Relaxed structures: Fm-3m LiI(100) on F-43m ErNiSb(110)

3 cells of LiI(100) on 2 of ErNiSb(110), with [011] along [1-10]; the film is strained by +4.7% and −1.3% in the plane and −0.9% along its normal. The learned potential PET-MAD placed the film on the substrate, for up to three pairs of terminations. DFT then relaxed up to 6 Å on each side of the interface, with the rest of the substrate held and the rest of the film rigid, and the same atoms of each slab alone.

The interface (20 Er, 21 I, 21 Li, 20 Ni and 20 Sb atoms), relaxed in r2SCAN+rVV10:
102
Lattice="4.4206 0 0 0 12.5032 0 0 0 56" pbc="T T F"
Sb 2.21 0.061 7.349
Sb 2.21 6.313 7.349
Er 2.207 3.178 7.404
Er 2.207 9.43 7.404
Ni 4.417 1.495 7.601
Ni 4.417 7.746 7.601
Er 0 0.001 9.675
Sb 4.418 3.139 9.651
Ni 2.21 4.662 9.67
Er 0 6.253 9.675
Sb 4.418 9.39 9.651
Ni 2.21 10.914 9.67
Sb 2.21 0 11.914
Ni 0 1.563 11.914
Er 2.21 3.126 11.914
Sb 2.21 6.252 11.914
Ni 0 7.814 11.914
Er 2.21 9.377 11.914
Er 0 0 14.125
Sb 0 3.126 14.125
Ni 2.21 4.689 14.125
Er 0 6.252 14.125
Sb 0 9.377 14.125
Ni 2.21 10.94 14.125
Sb 2.21 0 16.335
Ni 0 1.563 16.335
Er 2.21 3.126 16.335
Sb 2.21 6.252 16.335
Ni 0 7.814 16.335
Er 2.21 9.377 16.335
Er 0 0 18.545
Sb 0 3.126 18.545
Ni 2.21 4.689 18.545
Er 0 6.252 18.545
Sb 0 9.377 18.545
Ni 2.21 10.94 18.545
Sb 2.21 0 20.756
Ni 0 1.563 20.756
Er 2.21 3.126 20.756
Sb 2.21 6.252 20.756
Ni 0 7.814 20.756
Er 2.21 9.377 20.756
Sb 0.002 3.123 22.958
Ni 2.212 4.7 22.966
Er 0.001 6.248 22.963
Sb 0.001 9.375 22.962
Ni 2.211 10.949 22.966
Er 0.001 12.499 22.965
Sb 2.211 0.021 25.181
Ni 0.004 1.535 25.171
Er 2.216 3.144 25.171
Sb 2.212 6.272 25.18
Ni 0.001 7.785 25.175
Er 2.211 9.395 25.178
Ni 2.217 4.695 27.272
Ni 2.209 10.951 27.262
Er 4.418 0.044 27.399
Sb 0.012 3.156 27.377
Er 0.003 6.313 27.38
Sb 0 9.406 27.404
Li 2.247 2.534 28.999
Li 2.216 9.18 29.221
I 2.203 6.266 29.61
I 2.196 12.258 29.641
I 4.156 2.965 31.388
Li 1.941 4.472 31.574
I 4.335 9.273 32.588
Li 4.107 11.548 33.897
Li 4.128 7.083 34.027
I 1.906 0.799 34.116
Li 4.093 2.694 34.083
I 1.923 5.357 34.128
Li 1.908 0.962 36.991
I 4.118 3.046 36.991
Li 1.908 5.129 36.991
I 4.118 7.213 36.991
Li 1.908 9.297 36.991
I 4.118 11.381 36.991
I 1.908 0.962 39.948
Li 4.118 3.046 39.948
I 1.908 5.129 39.948
Li 4.118 7.213 39.948
I 1.908 9.297 39.948
Li 4.118 11.381 39.948
Li 1.908 0.962 42.905
I 4.118 3.046 42.905
Li 1.908 5.129 42.905
I 4.118 7.213 42.905
Li 1.908 9.297 42.905
I 4.118 11.381 42.905
I 1.908 0.959 45.793
I 1.908 5.127 45.793
I 1.908 9.294 45.793
Li 4.133 3.054 45.915
Li 4.133 7.221 45.915
Li 4.133 11.389 45.915
Li 1.911 0.964 48.574
Li 1.911 5.132 48.574
Li 1.911 9.3 48.574
I 4.122 3.042 48.821
I 4.122 7.21 48.821
I 4.122 11.378 48.821

The strained slab of Fm-3m LiI(100) alone (21 I and 21 Li atoms), relaxed in r2SCAN+rVV10:
42
Lattice="4.4206 0 0 0 12.5032 0 0 0 32" pbc="T T F"
I 4.146 3.089 7.128
I 4.146 7.257 7.128
I 4.146 11.425 7.128
Li 1.933 1.008 7.374
Li 1.933 5.176 7.374
Li 1.933 9.343 7.374
Li 4.142 3.093 10.035
Li 4.142 7.261 10.035
Li 4.142 11.428 10.035
I 1.933 1.007 10.155
I 1.933 5.175 10.155
I 1.933 9.343 10.155
Li 1.931 1.009 13.043
I 4.142 3.093 13.043
Li 1.931 5.177 13.043
I 4.142 7.26 13.043
Li 1.931 9.344 13.043
I 4.142 11.428 13.043
I 1.931 1.009 15.999
Li 4.142 3.093 15.999
I 1.931 5.177 15.999
Li 4.142 7.26 15.999
I 1.931 9.344 15.999
Li 4.142 11.428 15.999
Li 1.931 1.009 18.956
I 4.142 3.093 18.956
Li 1.931 5.177 18.956
I 4.142 7.26 18.956
Li 1.931 9.344 18.956
I 4.142 11.428 18.956
I 1.932 1.006 21.844
I 1.932 5.174 21.844
I 1.932 9.341 21.844
Li 4.157 3.101 21.966
Li 4.157 7.269 21.966
Li 4.157 11.436 21.966
Li 1.935 1.012 24.625
Li 1.935 5.179 24.625
Li 1.935 9.347 24.625
I 4.146 3.089 24.872
I 4.146 7.257 24.872
I 4.146 11.425 24.872
